Relaxed point defects in SnPbZr2Ru4 (P4/mmm)

Each is one defect in a periodic cell, named by the atoms that it adds and removes. Nearby atoms may have rearranged, and its site needn't be the most stable one. Unless it was free, the lattice is the bulk crystal's, which may come from another functional.

One interstitial Zr atom (Pb8Ru32Sn8Zr17, charge +2), loosely relaxed in r2SCAN:
65
Lattice="0 9.1524 -6.478 9.1524 0 -6.478 -9.1524 0 -6.478" pbc="T T T"
Ru 2.29 4.604 -14.578
Ru 0 6.876 -14.562
Ru 4.566 6.852 -14.56
Ru 0.023 2.234 -14.488
Ru -2.272 4.592 -14.547
Ru 2.256 9.146 -14.519
Zr -2.359 2.388 -12.957
Zr 2.43 2.555 -12.971
Sn -4.553 4.572 -12.957
Sn -0.005 4.591 -12.967
Zr -2.276 6.891 -12.968
Zr 2.277 6.902 -12.973
Sn 8.338 9.139 -12.945
Ru 0.005 2.262 -11.403
Ru -2.272 4.596 -11.377
Ru 2.281 4.614 -11.357
Ru -4.547 6.85 -11.362
Ru -0.004 6.872 -11.376
Ru 4.562 6.859 -11.376
Ru 2.685 0.079 -10.9
Pb 2.283 6.838 -9.764
Zr 0.028 0.002 -9.739
Pb -2.259 2.319 -9.713
Pb 2.278 2.374 -9.674
Zr -4.564 4.588 -9.735
Zr -0.005 4.594 -9.725
Zr 4.6 4.589 -9.725
Pb -6.881 6.84 -9.725
Pb -2.259 6.843 -9.727
Pb 6.878 6.842 -9.72
Ru 2.529 9.117 -8.395
Ru -2.262 0.004 -8.095
Ru -4.531 2.321 -8.095
Ru 0.004 2.295 -8.068
Ru 4.596 2.324 -8.077
Ru -2.286 4.573 -8.075
Ru 2.291 4.573 -8.075
Ru 4.595 6.838 -8.094
Ru 0.022 6.908 -8.045
Sn -4.527 0.014 -6.497
Sn -0.004 0.006 -6.491
Sn 4.504 0.008 -6.487
Zr -2.275 2.275 -6.481
Zr 2.291 2.264 -6.484
Sn -4.548 4.602 -6.483
Sn -0.016 4.573 -6.484
Zr 2.375 6.635 -6.501
Zr -2.378 6.767 -6.488
Zr -7.566 0.043 -6.309
Ru -2.251 0.004 -4.883
Ru 2.259 0.015 -4.937
Ru -4.528 2.328 -4.878
Ru 0.013 2.291 -4.9
Ru 4.579 2.315 -4.889
Ru 2.285 4.544 -4.875
Ru -2.281 4.573 -4.898
Ru -0.023 6.891 -4.944
Ru 6.642 0.006 -4.718
Zr 4.597 0.013 -3.263
Pb -2.241 2.328 -3.255
Pb 2.283 2.3 -3.258
Zr -4.457 0.012 -3.187
Zr 0.036 0.003 -3.238
Zr 0 4.58 -3.243
Ru -2.455 0.011 -1.759

One interstitial Zr atom (Pb8Ru32Sn8Zr17, charge +1, atomic moments summing to 0.9 μB), loosely relaxed in r2SCAN:
65
Lattice="0 9.1524 -6.478 9.1524 0 -6.478 -9.1524 0 -6.478" pbc="T T T"
Ru 2.281 4.61 -14.574
Ru -4.552 6.841 -14.57
Ru -0.004 6.878 -14.562
Ru 4.563 6.853 -14.554
Ru 0.009 2.259 -14.501
Ru -2.277 4.595 -14.548
Ru 2.253 9.148 -14.515
Zr -2.359 2.386 -12.957
Zr 2.407 2.529 -12.965
Sn -4.552 4.576 -12.959
Sn -0.012 4.595 -12.965
Zr -2.276 6.891 -12.965
Zr 2.275 6.9 -12.969
Sn 8.386 9.147 -12.941
Ru -0.01 2.282 -11.4
Ru -2.278 4.598 -11.375
Ru 2.276 4.618 -11.359
Ru -4.543 6.844 -11.355
Ru -0.006 6.877 -11.372
Ru 4.559 6.86 -11.376
Ru 2.698 0.069 -10.893
Zr 0.037 0.004 -9.752
Pb 2.277 6.842 -9.752
Pb -2.265 2.32 -9.714
Pb 2.276 2.366 -9.686
Zr -4.57 4.589 -9.725
Zr -0.011 4.592 -9.725
Zr 4.592 4.589 -9.729
Zr 9.146 4.58 -9.721
Pb -6.885 6.841 -9.724
Pb -2.264 6.844 -9.723
Pb 6.874 6.842 -9.722
Ru 2.572 9.143 -8.429
Ru 6.711 0.012 -8.213
Ru -2.257 0.006 -8.098
Ru -4.537 2.322 -8.091
Ru -0.002 2.29 -8.072
Ru 4.588 2.328 -8.076
Ru -2.29 4.574 -8.073
Ru 2.282 4.563 -8.085
Ru 0.001 6.89 -8.048
Sn -4.513 0.012 -6.49
Sn -0.002 0.005 -6.49
Sn 4.503 0.011 -6.485
Zr -2.277 2.279 -6.482
Zr 2.286 2.264 -6.485
Sn -4.555 4.598 -6.482
Sn -0.02 4.568 -6.484
Zr 2.37 6.627 -6.49
Zr -2.379 6.774 -6.484
Zr -7.5 0.009 -6.351
Ru -2.245 0.005 -4.877
Ru 2.258 0.01 -4.939
Ru -4.527 2.33 -4.876
Ru 0.004 2.286 -4.899
Ru 4.576 2.322 -4.889
Ru 2.281 4.544 -4.872
Ru -2.287 4.571 -4.898
Ru -0.038 6.872 -4.932
Ru 6.663 0.008 -4.739
Zr 4.618 0.015 -3.28
Pb -2.248 2.325 -3.251
Pb 2.279 2.311 -3.26
Zr -4.453 0.014 -3.175
Zr 0.044 0.003 -3.226

One interstitial Ru atom (Pb8Ru33Sn8Zr16, charge +1, atomic moments summing to 0.9 μB), loosely relaxed in r2SCAN:
65
Lattice="0 9.1524 -6.478 9.1524 0 -6.478 -9.1524 0 -6.478" pbc="T T T"
Ru 2.527 9.1 -17.406
Pb -2.291 6.857 -16.185
Zr 0.036 9.15 -16.182
Pb 2.263 6.807 -16.136
Ru 2.289 4.604 -14.564
Ru -4.584 6.87 -14.571
Ru 0.023 2.275 -14.505
Ru -2.286 4.587 -14.543
Ru -0.022 6.869 -14.536
Ru 4.574 6.857 -14.541
Zr -2.315 2.339 -12.958
Zr 2.406 2.557 -12.959
Sn -4.579 4.607 -12.959
Sn -0.013 4.592 -12.957
Zr -2.307 6.884 -12.958
Zr 2.28 6.898 -12.957
Sn 8.589 9.033 -12.961
Ru 0.018 2.271 -11.413
Ru -2.285 4.588 -11.374
Ru 2.294 4.611 -11.351
Ru -0.021 6.87 -11.379
Ru 4.569 6.856 -11.373
Ru -4.587 6.865 -11.342
Pb 2.265 6.82 -9.772
Pb -2.252 2.301 -9.73
Pb 2.284 2.331 -9.675
Zr -4.563 4.589 -9.732
Zr -0.012 4.57 -9.731
Zr 4.588 4.589 -9.707
Zr 9.139 4.568 -9.709
Pb -2.289 6.858 -9.733
Zr 4.647 0.027 -9.642
Ru 2.507 9.122 -8.492
Ru -2.276 0.009 -8.077
Ru 6.744 0 -8.143
Ru -4.539 2.316 -8.105
Ru -0.004 2.289 -8.064
Ru 4.593 2.334 -8.059
Ru -2.285 4.569 -8.08
Ru 2.276 4.593 -8.069
Ru -0.025 6.833 -8.078
Ru 2.28 0.007 -8.017
Sn -4.53 0.008 -6.48
Sn -0.003 0.006 -6.482
Sn 4.536 0.013 -6.479
Ru -7.387 0.226 -6.463
Zr -2.289 2.284 -6.483
Zr 2.293 2.288 -6.484
Sn -4.543 4.597 -6.481
Sn -0.004 4.563 -6.481
Zr -2.367 6.778 -6.479
Zr 2.295 6.8 -6.478
Ru -2.27 0.013 -4.887
Ru 2.282 0.01 -4.943
Ru -4.538 2.315 -4.858
Ru -0.008 2.288 -4.901
Ru 4.592 2.333 -4.903
Ru -2.284 4.568 -4.883
Ru 2.278 4.594 -4.896
Ru -0.027 6.831 -4.883
Ru 6.748 0.001 -4.816
Zr 0.037 0.001 -3.259
Zr 4.639 0.025 -3.315
Pb 2.283 2.334 -3.293
Pb -2.25 2.302 -3.23

One interstitial Pb atom (Pb9Ru32Sn8Zr16, charge +2), loosely relaxed in r2SCAN:
65
Lattice="0 9.1524 -6.478 9.1524 0 -6.478 -9.1524 0 -6.478" pbc="T T T"
Pb 0.026 9.142 -18.219
Zr 0.009 4.573 -16.169
Pb -2.286 6.865 -16.144
Pb 2.312 6.857 -16.145
Ru 0.006 2.493 -14.572
Ru -6.68 9.148 -14.577
Ru -2.292 4.575 -14.523
Ru 2.307 4.567 -14.52
Ru 0.016 6.831 -14.474
Ru -4.574 6.859 -14.52
Ru 4.603 6.863 -14.518
Zr -2.288 2.304 -12.931
Zr 2.306 2.303 -12.935
Sn -4.567 4.583 -12.935
Sn 0.01 4.614 -12.936
Sn 4.585 4.583 -12.935
Zr -2.311 6.839 -12.935
Zr 2.335 6.835 -12.936
Zr -6.844 6.862 -12.93
Zr 6.866 6.864 -12.934
Ru 0.014 6.825 -11.395
Ru 4.599 6.863 -11.351
Ru -4.566 2.306 -11.348
Ru 0.005 2.515 -11.29
Ru -6.842 4.584 -11.345
Ru -2.29 4.582 -11.346
Ru 2.307 4.569 -11.348
Ru -4.568 6.859 -11.347
Zr -4.575 0.007 -9.692
Zr 4.595 0.007 -9.691
Pb -6.852 2.296 -9.721
Pb -2.292 2.31 -9.669
Pb 2.303 2.303 -9.666
Pb 6.862 2.309 -9.727
Zr -4.568 4.583 -9.69
Zr 0.01 4.591 -9.692
Zr 4.587 4.583 -9.704
Pb -2.279 6.867 -9.721
Pb 2.312 6.857 -9.725
Zr 0.004 0.013 -9.209
Ru 6.682 0.01 -8.1
Ru 0.02 6.697 -8.094
Ru -2.326 0.014 -8.001
Ru 2.34 0.001 -8
Ru -4.582 2.305 -8.042
Ru 0.004 2.341 -7.997
Ru 4.595 2.308 -8.043
Ru -2.29 4.599 -8.044
Ru 2.31 4.591 -8.045
Sn -4.538 0.007 -6.465
Sn 0.01 0.007 -6.454
Sn 4.559 0.007 -6.459
Zr -2.315 2.331 -6.455
Zr 2.33 2.327 -6.457
Sn 0.009 4.552 -6.467
Ru -2.32 0.011 -4.914
Ru 2.345 0.002 -4.914
Ru -4.58 2.302 -4.873
Ru 0.006 2.335 -4.918
Ru -2.286 4.597 -4.872
Ru -6.613 0.011 -4.805
Ru 6.656 0.012 -4.805
Ru 0.006 6.625 -4.809
Zr 0.016 0 -3.698
Sn -0.007 0.028 -1.196

One interstitial Pb atom (Pb9Ru32Sn8Zr16, charge +4), loosely relaxed in r2SCAN:
65
Lattice="0 9.1524 -6.478 9.1524 0 -6.478 -9.1524 0 -6.478" pbc="T T T"
Ru 2.553 9.141 -17.584
Zr 0.015 4.601 -16.19
Pb -2.281 6.848 -16.172
Pb 2.292 6.858 -16.17
Ru 0 2.414 -14.585
Ru 2.301 4.647 -14.554
Ru 4.546 6.859 -14.56
Ru -2.267 4.594 -14.524
Ru -4.562 6.863 -14.532
Ru 0.008 6.902 -14.545
Zr -2.289 2.327 -12.947
Zr 2.55 2.634 -12.944
Sn -4.556 4.593 -12.946
Sn 0.009 4.635 -12.945
Sn 4.582 4.583 -12.947
Zr -6.81 6.864 -12.945
Zr -2.275 6.896 -12.947
Zr 2.281 6.929 -12.947
Sn 8.104 8.539 -12.945
Ru -4.55 2.321 -11.366
Ru -2.267 4.595 -11.368
Ru -4.564 6.862 -11.36
Ru -0.002 2.41 -11.306
Ru 2.302 4.649 -11.336
Ru 0.006 6.9 -11.348
Ru 4.542 6.857 -11.33
Ru -2.478 0.062 -11.139
Zr -4.546 0.016 -9.716
Zr 0.021 0.023 -9.697
Zr 4.605 0.016 -9.698
Pb -6.834 2.345 -9.728
Pb -2.261 2.329 -9.692
Pb 2.318 2.346 -9.684
Pb 6.89 2.329 -9.723
Zr -4.56 4.592 -9.746
Zr 0.016 4.602 -9.702
Zr 4.592 4.593 -9.667
Pb -2.28 6.847 -9.721
Pb 2.291 6.858 -9.722
Ru 2.555 9.134 -8.308
Ru -2.245 0.011 -8.067
Ru 2.288 0.022 -8.066
Ru -4.514 2.326 -8.078
Ru 0.027 2.295 -8.064
Ru -2.271 4.533 -8.083
Ru 0.03 6.817 -8.079
Ru 4.603 2.322 -8.048
Ru 2.3 4.599 -8.04
Sn -4.493 0.022 -6.467
Sn 0.02 0.02 -6.468
Sn 4.539 0.007 -6.468
Pb -8.149 0.585 -6.471
Zr -2.247 2.259 -6.467
Zr 2.311 2.292 -6.467
Sn 0.023 4.563 -6.469
Zr -2.55 6.517 -6.468
Ru -2.245 0.013 -4.868
Ru 2.288 0.025 -4.871
Ru -4.519 2.324 -4.859
Ru 0.024 2.294 -4.871
Ru -2.272 4.536 -4.855
Ru 2.3 4.6 -4.895
Ru 0.026 6.812 -4.858
Zr 0.02 0.025 -3.239
Ru -2.481 0.058 -1.8

One interstitial Sn atom (Pb8Ru32Sn9Zr16, charge +2), loosely relaxed in r2SCAN:
65
Lattice="0 9.1524 -6.478 9.1524 0 -6.478 -9.1524 0 -6.478" pbc="T T T"
Sn 0.025 9.143 -18.261
Pb 2.304 6.848 -16.163
Pb -2.293 6.861 -16.167
Ru -0.002 2.481 -14.605
Ru -6.697 9.144 -14.607
Ru -2.299 4.569 -14.547
Ru 2.294 4.557 -14.543
Ru 0.005 6.823 -14.499
Ru -4.584 6.856 -14.545
Ru 4.596 6.86 -14.54
Ru 2.33 9.147 -14.501
Sn 0 4.596 -12.957
Zr -2.32 6.834 -12.959
Zr 2.325 6.829 -12.961
Ru -2.298 4.57 -11.371
Ru 2.297 4.558 -11.373
Ru 0.005 6.818 -11.42
Ru -4.583 6.855 -11.372
Ru 4.596 6.858 -11.375
Ru 2.338 9.148 -11.416
Ru -0.011 2.465 -11.312
Ru -6.666 9.149 -11.304
Zr 0.008 9.15 -10.19
Pb 2.303 6.85 -9.751
Pb -2.291 6.861 -9.751
Pb -2.303 2.305 -9.688
Pb 2.292 2.295 -9.688
Zr -4.577 4.578 -9.712
Zr 0.001 4.576 -9.719
Zr 4.577 4.576 -9.727
Zr -0.008 0.005 -9.259
Ru 6.665 0.005 -8.133
Ru -4.596 2.296 -8.064
Ru 4.584 2.3 -8.067
Ru -2.296 4.597 -8.067
Ru 2.298 4.584 -8.068
Ru 0.011 6.687 -8.125
Ru -2.337 0.007 -8.026
Ru -0.005 2.335 -8.021
Sn -4.558 0.001 -6.485
Sn 0 0.001 -6.484
Sn 4.559 0.001 -6.475
Zr -6.865 2.288 -6.48
Zr -2.324 2.325 -6.48
Zr 2.32 2.321 -6.482
Zr 6.859 2.292 -6.481
Sn -4.576 4.577 -6.481
Sn 0 4.558 -6.482
Sn 4.576 4.577 -6.481
Zr -2.287 6.867 -6.48
Zr 2.294 6.861 -6.48
Ru -2.33 0.007 -4.94
Ru -4.595 2.294 -4.899
Ru -0.005 2.332 -4.942
Ru 4.584 2.299 -4.894
Ru -2.294 4.597 -4.896
Ru 2.3 4.585 -4.892
Ru 6.699 0.01 -4.829
Ru 0.003 6.676 -4.833
Pb -2.303 2.305 -3.276
Pb 2.293 2.293 -3.272
Zr -4.575 0.001 -3.241
Zr 4.576 0.001 -3.24
Zr 0 4.577 -3.241
Sn -0.026 0.013 -1.19

One interstitial Sn atom (Pb8Ru32Sn9Zr16, charge -2), loosely relaxed in r2SCAN:
65
Lattice="0 9.1524 -6.478 9.1524 0 -6.478 -9.1524 0 -6.478" pbc="T T T"
Sn -0.547 8.809 -18.618
Ru 2.153 9.128 -17.82
Pb 2.277 6.84 -16.177
Pb -2.265 6.916 -16.239
Ru -6.025 8.965 -14.964
Ru -2.304 4.64 -14.584
Ru 4.545 6.853 -14.557
Ru 2.27 9.145 -14.574
Ru 6.861 9.138 -14.563
Ru -0.057 2.356 -14.546
Ru 2.284 4.551 -14.529
Ru -4.506 6.791 -14.536
Ru -0.015 6.835 -14.499
Ru -2.262 9.14 -14.428
Zr 2.264 6.847 -12.953
Zr -2.31 6.856 -12.951
Sn 4.468 9.145 -13.04
Zr 2.338 2.373 -12.914
Sn -0.022 4.562 -12.939
Zr 6.736 6.811 -12.918
Sn 0.01 9.145 -12.928
Ru 2.247 4.582 -11.361
Ru -0.028 6.836 -11.375
Ru 4.531 6.771 -11.377
Ru 2.266 9.131 -11.417
Ru -0.01 2.308 -11.344
Ru 4.563 2.29 -11.333
Ru -2.309 4.627 -11.347
Ru -4.589 6.855 -11.335
Zr -4.29 0.031 -9.932
Zr -0.09 9.13 -9.896
Zr 4.549 -0.001 -9.698
Pb 2.243 2.283 -9.73
Pb 6.841 2.287 -9.694
Pb -2.291 2.355 -9.666
Zr -4.597 4.558 -9.709
Zr -0.033 4.581 -9.694
Zr 4.565 4.59 -9.703
Pb 2.237 6.809 -9.733
Pb -2.303 6.875 -9.685
Zr -0.067 0.016 -9.471
Ru 4.516 2.312 -8.104
Ru -2.285 4.589 -8.054
Ru 2.26 4.559 -8.056
Ru -4.54 2.337 -8.027
Ru -0.008 2.316 -8.029
Ru -0.085 6.879 -7.963
Zr 6.823 2.434 -6.566
Zr 2.274 2.292 -6.461
Sn -4.583 4.56 -6.478
Sn -0.014 4.555 -6.461
Sn 4.554 4.599 -6.484
Zr 2.318 6.833 -6.488
Sn -4.549 0.009 -6.378
Zr -2.305 2.305 -6.449
Ru 6.486 0.541 -5.091
Ru -2.324 0.019 -4.859
Ru -0.008 2.272 -4.874
Ru 4.489 2.424 -4.934
Ru -2.318 4.55 -4.862
Ru 2.285 4.551 -4.87
Ru 0.076 6.594 -4.777
Pb 2.309 2.234 -3.222
Zr 0 4.519 -3.199
Sn 1.029 0.139 -0.963

Ru in place of one Sn atom (Pb8Ru33Sn7Zr16, charge +4), loosely relaxed in r2SCAN:
64
Lattice="0 9.1524 -6.478 9.1524 0 -6.478 -9.1524 0 -6.478" pbc="T T T"
Ru -0.038 9.115 -19.307
Zr -0.006 9.146 -16.195
Ru -2.286 4.571 -14.556
Ru 2.275 4.572 -14.555
Ru -4.58 6.866 -14.556
Ru -0.008 6.863 -14.558
Ru 4.568 6.864 -14.557
Ru -2.289 9.143 -14.559
Ru 2.281 9.146 -14.557
Ru -0.005 2.236 -14.501
Ru -6.916 9.146 -14.502
Sn -0.004 4.576 -12.963
Zr -2.291 6.86 -12.958
Zr 2.278 6.859 -12.957
Sn -4.575 9.147 -12.963
Sn 4.564 9.146 -12.966
Sn -0.004 9.148 -12.95
Ru -0.007 2.228 -11.464
Ru -6.925 9.144 -11.463
Ru -2.281 4.567 -11.362
Ru 2.277 4.567 -11.365
Ru -4.583 6.869 -11.363
Ru -0.007 6.859 -11.36
Ru 4.575 6.862 -11.367
Ru -2.293 9.144 -11.36
Ru 2.282 9.145 -11.36
Pb -2.285 2.275 -9.727
Pb 2.277 2.276 -9.728
Zr -4.583 4.567 -9.726
Zr -0.003 4.572 -9.721
Zr 4.57 4.569 -9.723
Pb -6.875 6.865 -9.726
Pb -2.288 6.862 -9.713
Pb 2.277 6.863 -9.717
Pb 6.864 6.863 -9.728
Zr -4.58 9.148 -9.72
Zr 4.567 9.147 -9.718
Zr 0 9.15 -9.673
Ru -4.578 2.275 -8.078
Ru -0.005 2.279 -8.078
Ru 4.571 2.273 -8.078
Ru -2.287 4.566 -8.078
Ru 2.272 4.57 -8.077
Ru 6.929 0 -8.013
Ru 0 6.923 -8.012
Zr -6.863 2.288 -6.494
Zr -2.292 2.278 -6.479
Zr 2.283 2.281 -6.478
Zr 6.845 2.302 -6.492
Sn -4.585 4.566 -6.486
Sn -0.005 4.563 -6.487
Sn 4.571 4.57 -6.483
Zr -2.317 6.833 -6.49
Zr 2.303 6.844 -6.493
Ru 6.916 0.01 -4.995
Ru 0.015 6.918 -4.992
Ru -4.584 2.276 -4.887
Ru -0.005 2.281 -4.882
Ru 4.574 2.267 -4.885
Ru -2.288 4.575 -4.888
Ru 2.269 4.572 -4.884
Pb -2.289 2.276 -3.239
Pb 2.28 2.278 -3.236
Zr -0.005 4.565 -3.24

Ru in place of one Pb atom (Pb17Ru73Sn18Zr36, charge +2, atomic moments summing to 2.1 μB), relaxed in r2SCAN:
144
Lattice="-4.5762 -13.7287 0 -9.1524 9.1524 -6.478 4.5762 4.5762 -12.9559" pbc="T T T"
Sn -9.147 0.006 -19.423
Zr -6.864 6.856 -19.427
Ru -6.855 0.104 -17.774
Ru -6.872 4.481 -17.776
Ru -4.581 6.861 -17.845
Ru -4.568 11.446 -17.844
Pb -6.865 -2.276 -16.196
Zr -9.147 0.007 -16.194
Zr -4.57 -0.004 -16.192
Ru -6.865 2.288 -16.195
Pb -2.298 2.289 -16.195
Zr -4.582 4.569 -16.196
Pb -6.863 6.853 -16.194
Pb -2.286 6.863 -16.194
Zr -4.576 9.152 -16.195
Ru -6.855 0.096 -14.614
Ru -9.052 2.302 -14.615
Ru -4.67 2.278 -14.611
Ru -6.873 4.473 -14.615
Ru -2.286 -4.575 -14.545
Ru -9.146 -2.284 -14.545
Ru -4.584 -2.286 -14.543
Ru -2.288 0.007 -14.543
Ru -0.003 2.288 -14.546
Ru -2.291 4.572 -14.546
Ru -4.583 6.859 -14.545
Ru 0.006 6.864 -14.542
Ru -6.862 9.151 -14.549
Ru -2.288 9.156 -14.548
Sn -4.578 -4.578 -12.956
Sn 0.003 -4.578 -12.951
Zr -11.438 -2.287 -12.958
Zr -6.863 -2.279 -12.963
Zr -2.288 -2.288 -12.956
Sn -9.146 0.007 -12.966
Sn -4.578 0.002 -12.961
Sn 0.003 0.002 -12.955
Zr -6.862 2.286 -12.951
Zr -2.296 2.287 -12.963
Zr 2.289 2.29 -12.954
Sn -9.149 4.574 -12.961
Sn -4.581 4.571 -12.967
Sn 0 4.576 -12.956
Zr -6.862 6.858 -12.964
Zr -2.289 6.863 -12.958
Sn -4.576 9.153 -12.955
Zr -2.279 -6.863 -12.949
Ru -4.572 -6.863 -11.365
Ru -6.866 -4.569 -11.373
Ru -2.287 -4.583 -11.369
Ru -9.15 -2.285 -11.366
Ru -4.575 -2.286 -11.366
Ru 0.009 -2.29 -11.369
Ru -6.864 -0.005 -11.376
Ru -2.289 -0.001 -11.366
Ru 2.289 -0.003 -11.364
Ru -9.155 2.288 -11.375
Ru -4.569 2.288 -11.376
Ru -0.005 2.289 -11.37
Ru -6.864 4.582 -11.379
Ru -2.292 4.574 -11.37
Ru 2.292 4.582 -11.365
Ru -4.577 6.862 -11.369
Ru -6.864 9.145 -11.367
Ru 0.095 -6.853 -11.301
Pb -2.277 -6.865 -9.717
Zr -9.152 -4.576 -9.716
Zr -4.576 -4.577 -9.718
Zr -0.005 -4.572 -9.72
Pb -11.44 -2.288 -9.717
Pb -6.863 -2.289 -9.716
Pb -2.289 -2.288 -9.715
Zr -9.152 0 -9.717
Zr -4.576 0 -9.718
Zr 0.002 0 -9.717
Pb -6.864 2.289 -9.717
Pb -2.286 2.289 -9.716
Pb 2.287 2.289 -9.718
Zr -9.152 4.577 -9.717
Zr -4.575 4.576 -9.72
Zr 0.001 4.578 -9.717
Pb -6.864 6.865 -9.717
Pb -2.288 6.867 -9.72
Ru -2.283 -9.144 -8.066
Ru -4.574 -6.864 -8.072
Ru -11.44 -4.581 -8.055
Ru -6.866 -4.574 -8.066
Ru -2.285 -4.585 -8.065
Ru -9.149 -2.288 -8.059
Ru -4.582 -2.292 -8.064
Ru 0.007 -2.291 -8.066
Ru -11.44 0.006 -8.058
Ru -6.866 0 -8.065
Ru -2.286 -0.002 -8.069
Ru -9.154 2.286 -8.068
Ru -4.578 2.287 -8.071
Ru 0.001 2.288 -8.068
Ru -6.863 4.584 -8.066
Ru -2.287 4.578 -8.069
Ru -9.151 6.867 -8.065
Ru -4.577 6.867 -8.068
Sn -4.577 -9.151 -6.477
Zr -6.864 -6.863 -6.48
Zr -2.28 -6.866 -6.485
Sn -9.155 -4.574 -6.473
Sn -4.576 -4.576 -6.478
Zr -11.442 -2.286 -6.483
Zr -6.871 -2.286 -6.471
Zr -2.287 -2.289 -6.476
Sn -9.158 -0.006 -6.468
Sn -4.574 -0.001 -6.478
Sn 0.001 0.001 -6.475
Zr -6.866 2.287 -6.477
Zr -2.288 2.288 -6.478
Sn -9.152 4.576 -6.479
Sn -4.577 4.576 -6.481
Zr -6.866 6.871 -6.47
Ru -6.866 -9.15 -4.887
Ru -2.285 -9.152 -4.891
Ru -9.159 -6.861 -4.89
Ru -4.569 -6.86 -4.892
Ru -6.867 -4.567 -4.891
Ru -2.285 -4.578 -4.89
Ru -4.578 -2.288 -4.884
Ru 0.002 -2.291 -4.888
Ru -6.869 -0.007 -4.89
Ru -2.288 -0.002 -4.886
Ru -4.576 2.289 -4.888
Ru 0.003 2.29 -4.885
Ru -6.866 4.578 -4.885
Ru -9.252 -2.301 -4.819
Zr -4.576 -9.151 -3.238
Pb -6.863 -6.864 -3.241
Pb -2.289 -6.863 -3.24
Zr -4.576 -4.574 -3.238
Pb -2.287 -2.29 -3.236
Zr -4.577 -0.001 -3.239
Zr -0.001 0.001 -3.236
Pb -2.289 2.288 -3.24
Zr -4.577 4.577 -3.239
Ru -4.582 -11.439 -1.58
Ru -4.576 -6.865 -1.589
Ru -2.286 -4.582 -1.583
Ru -2.284 0.003 -1.586
